Relaxed crystal structures

Cs2FeCuH6 (P-3m1), relaxed in r2SCAN:
{"group": "P-3m1", "cell": {"a": 6.204, "c": 4.741}, "sites": [["Cs", "2d", "1/3", "2/3", 0.2741], ["Fe", "1a", 0, 0, 0], ["Cu", "1b", 0, 0, 0.5], ["H", "6i", 0.1182, 0.8818, 0.7859]]}

CsFeO2 (I-42d), relaxed in r2SCAN:
{"group": "I-42d", "cell": {"a": 5.944, "c": 8.312}, "sites": [["Cs", "4b", 0, 0, 0.5], ["Fe", "4a", 0, 0, 0], ["O", "8d", 0.0665, 0.25, 0.125]]}

CsFeOS (Ima2), relaxed in r2SCAN:
{"group": "Ima2", "cell": {"a": 6.019, "b": 8.739, "c": 7.039}, "sites": [["Cs", "4b", 0.25, 0.658, 0.171], ["Fe", "4b", 0.25, 0.1092, 0.0667], ["S", "4b", 0.25, 0.177, 0.3786], ["O", "4a", 0, 0, 0.0124]]}

CsFeOSe (Ima2), relaxed in r2SCAN:
{"group": "Ima2", "cell": {"a": 6.074, "b": 8.927, "c": 7.297}, "sites": [["Cs", "4b", 0.25, 0.6642, 0.18], ["Fe", "4b", 0.25, 0.1035, 0.0584], ["Se", "4b", 0.25, 0.1675, 0.3796], ["O", "4a", 0, 0, 0.0043]]}

CsFeSe2 (Ima2), relaxed in r2SCAN:
{"group": "Ima2", "cell": {"a": 7.311, "b": 10.037, "c": 7.04}, "sites": [["Cs", "4b", 0.25, 0.6634, 0.156], ["Fe", "4b", 0.25, 0.129, 0.1485], ["Se", "4b", 0.25, 0.1668, 0.4795], ["Se", "4a", 0, 0, 0.0456]]}

CsFeSeF (Ima2), relaxed in r2SCAN:
{"group": "Ima2", "cell": {"a": 5.999, "b": 9.638, "c": 7.397}, "sites": [["Cs", "4b", 0.25, 0.6508, 0.2], ["Fe", "4b", 0.25, 0.1335, 0.0799], ["Se", "4b", 0.25, 0.162, 0.3999], ["F", "4a", 0, 0, -0.0048]]}

CsFeOSe (Ima2), relaxed in HSE06:
{"group": "Ima2", "cell": {"a": 6.053, "b": 9.2, "c": 7.299}, "sites": [["Cs", "4b", 0.25, 0.6582, 0.18], ["Fe", "4b", 0.25, 0.102, 0.0632], ["Se", "4b", 0.25, 0.1718, 0.386], ["O", "4a", 0, 0, 0.0097]]}

CsFeS2 (Immm), relaxed in r2SCAN:
{"group": "Immm", "cell": {"a": 7.189, "b": 12.084, "c": 5.46}, "sites": [["Cs", "4h", 0, 0.6709, 0.5], ["Fe", "4i", 0, 0, 0.2515], ["S", "4g", 0, 0.1463, 0], ["S", "4f", 0.7458, 0.5, 0]]}

CsCuFe2S4 (Cm), relaxed in r2SCAN:
{"group": "Cm", "cell": {"a": 7.565, "b": 7.54, "c": 8.093, "beta": 103.7}, "sites": [["Cs", "2a", 0.365, 0, 0.46], ["Fe", "4b", 0.2517, 0.2512, -0.0074], ["Cu", "2a", 0.0034, 0, -0.0031], ["S", "4b", 0.0433, 0.2544, 0.1556], ["S", "2a", 0.2109, 0, 0.8334], ["S", "2a", 0.7133, 0, 0.8315]]}

CsCuFe2S4 (C2), relaxed in r2SCAN:
{"group": "C2", "cell": {"a": 10.667, "b": 6.645, "c": 6.868, "beta": 120.35}, "sites": [["Cs", "2b", 0, 0.101, 0.5], ["Fe", "4c", 0.378, 0.0655, 0.1312], ["Cu", "2a", 0, 0.0537, 0], ["S", "4c", 0.185, 0.8677, 0.0482], ["S", "2a", 0, 0.3862, 0], ["S", "2b", 0, 0.6088, 0.5]]}

CsLiFe2S4 (Cm), relaxed in r2SCAN:
{"group": "Cm", "cell": {"a": 7.65, "b": 7.636, "c": 8.016, "beta": 103.67}, "sites": [["Cs", "2a", 0.365, 0, 0.462], ["Fe", "4b", 0.2497, 0.2515, -0.0049], ["Li", "2a", -0.0001, 0, -0.0039], ["S", "4b", 0.0395, 0.2549, 0.154], ["S", "2a", 0.2151, 0, 0.8407], ["S", "2a", 0.708, 0, 0.8378]]}

CsFeF3 (P4/mmm), relaxed in r2SCAN:
{"group": "P4/mmm", "cell": {"a": 4.227, "c": 4.332}, "sites": [["Cs", "1a", 0, 0, 0], ["Fe", "1d", 0.5, 0.5, 0.5], ["F", "1c", 0.5, 0.5, 0], ["F", "2e", 0, 0.5, 0.5]]}
